Relaxed surfaces of AlIn3N4 (I-42m)

Miller indices refer to the conventional cell with roughly a = 4.8 Å, c = 9.7 Å. A slab's termination, or an adsorbate's site, needn't be the most stable one. Unless it was free, the lattice is the bulk crystal's, which may come from another functional.

A (110) slab (3 Al, 9 In and 12 N atoms), relaxed in r2SCAN+rVV10 with the first 8 atoms held:
24
Lattice="5.888 0 0 -1.9212 5.5657 0 0 0 23.0446" pbc="T T F"
N 2.88 2.144 10.587
In 2.944 0 10.749
In -0.961 2.783 10.749
N -1.025 4.927 10.91
Al 0 0 12.457
N 0.002 1.899 12.457
In 1.983 2.783 12.457
N 2.172 4.944 12.457
N -1.032 4.932 7.151
In 2.786 0.089 7.466
N 2.895 2.133 7.493
In 4.792 2.903 7.466
In 5.877 0.008 9.019
N 0.199 2.153 9.009
Al 1.994 2.775 9.001
N 1.996 4.676 9.009
N -1.013 4.919 14.003
In -0.955 2.797 14.219
In 1.011 5.556 14.219
N 2.912 2.121 14.338
Al 1.818 2.901 15.611
In 5.717 0.122 15.731
N 0.213 2.136 15.912
N 2.017 4.667 15.912

A (102) slab (6 Al, 18 In and 24 N atoms), relaxed in r2SCAN+rVV10:
48
Lattice="4.8329 0 0 0 13.6157 0 0 0 23.1494" pbc="T T F"
N 1.22 3.423 7.143
N 1.342 6.997 7.293
N 1.409 10.075 7.341
In 2.258 5.172 7.437
N 1.054 13.598 7.423
In 2.247 1.662 7.476
In 2.252 11.93 7.478
Al 2.242 8.517 7.624
N 3.577 8.517 8.903
N 3.777 1.555 9.001
In 0.033 3.402 8.963
In 0.019 6.798 8.979
In 0.013 10.235 8.958
N 3.754 12.071 9.008
Al 0.018 13.609 8.988
N 3.56 5.087 9.159
N 1.118 0.004 10.571
In 2.45 1.693 10.73
N 1.347 3.54 10.701
Al 2.451 5.088 10.732
N 1.364 6.644 10.717
In 2.44 11.896 10.75
In 2.444 8.506 10.768
N 1.11 10.19 10.859
N 3.526 5.088 12.29
In 0.023 3.381 12.399
In 0.027 6.771 12.381
N 3.78 8.634 12.432
Al 0.035 10.19 12.418
N 3.764 11.737 12.448
In 0.034 13.584 12.419
N 3.535 1.658 12.579
N 1.144 10.19 13.991
N 1.36 0.107 14.148
N 1.338 3.207 14.142
Al 2.434 1.668 14.162
In 2.429 5.043 14.192
N 1.161 6.76 14.247
In 2.435 8.48 14.17
In 2.449 11.875 14.186
Al 4.658 6.76 15.525
In 4.663 0 15.673
N 3.47 1.679 15.726
In 4.668 3.347 15.672
In 4.674 10.106 15.713
N 3.826 5.202 15.809
N 3.759 8.281 15.857
N 3.636 11.854 16.007

A (111) slab (7 Al, 21 In and 28 N atoms), relaxed in r2SCAN+rVV10 with the first 20 atoms held:
56
Lattice="6.8347 0 0 -3.4173 10.1803 0 0 0 25.1714" pbc="T T F"
Al 0 9.033 10.759
In 3.417 9.033 10.759
N 3.417 5.034 10.976
N 0 4.926 11.28
In -1.709 6.201 11.563
In 1.709 6.201 11.563
N 1.547 2.333 11.999
N 5.287 2.333 11.999
Al 0 3.369 12.368
In 3.417 3.369 12.368
N 0 9.551 12.586
N 3.417 9.442 12.889
In 1.709 0.538 13.173
In 5.126 0.538 13.173
N -1.87 6.849 13.608
N 1.87 6.849 13.608
In 0 7.886 13.978
Al 3.417 7.886 13.978
N 0 3.887 14.195
N 3.417 3.779 14.499
N -1.867 9.293 7.208
N 1.867 9.293 7.208
In 0 9.974 7.638
Al 3.417 9.98 7.776
N 0 6.315 7.964
In -1.736 7.382 8.216
In 1.736 7.382 8.216
N 3.417 6.185 8.291
N 1.87 3.55 8.884
N 4.965 3.55 8.884
In 0 4.504 9
Al 3.417 4.537 9.117
N 0 0.585 9.442
N 3.417 0.431 9.734
In 1.734 1.741 9.886
In 5.1 1.741 9.886
N -1.557 8.02 10.426
N 1.557 8.02 10.426
In 1.733 5.06 14.762
In 5.101 5.06 14.762
N 1.875 1.169 15.288
N 4.96 1.169 15.288
In 0 2.226 15.566
Al 3.417 2.23 15.629
N 3.417 8.395 15.82
N 0 8.318 16.258
In -1.731 9.544 16.331
In 1.731 9.544 16.331
N -1.6 5.732 16.929
N 1.6 5.732 16.929
Al 0 6.598 16.916
N 3.417 2.701 17.443
In 3.417 6.947 17.557
N 0 2.611 17.71
In 1.703 3.761 17.788
In 5.132 3.761 17.788

A (112) slab (4 Al, 12 In and 16 N atoms), relaxed in r2SCAN+rVV10 with the first 16 atoms held:
32
Lattice="5.888 0 0 0 6.8347 0 0 0 23.5725" pbc="T T F"
N 1.982 3.417 9.953
N 1.794 0 10.216
N 4.992 1.547 10.198
N 4.992 5.287 10.198
Al 0 0 10.837
In 2.944 1.709 10.837
In 0 3.417 10.837
In 2.944 5.126 10.837
N 5.886 0 12.736
N 3.008 1.87 12.981
N 5.699 3.417 12.998
N 3.008 4.965 12.981
In 3.905 0 13.62
In 0.961 1.709 13.62
Al 3.905 3.417 13.62
In 0.961 5.126 13.62
N 3.97 0 7.415
N 1.104 1.873 7.583
N 1.104 4.961 7.583
N 3.772 3.417 7.68
In 1.958 0 7.924
In 4.95 1.733 7.943
In 4.95 5.102 7.943
Al 1.984 3.417 8.056
N 3.894 3.417 15.494
N 3.741 0 15.914
N 1.008 1.571 15.876
N 1.008 5.264 15.876
Al 1.913 0 16.085
In 4.837 1.78 16.503
In 4.837 5.054 16.503
In 2.012 3.417 16.625
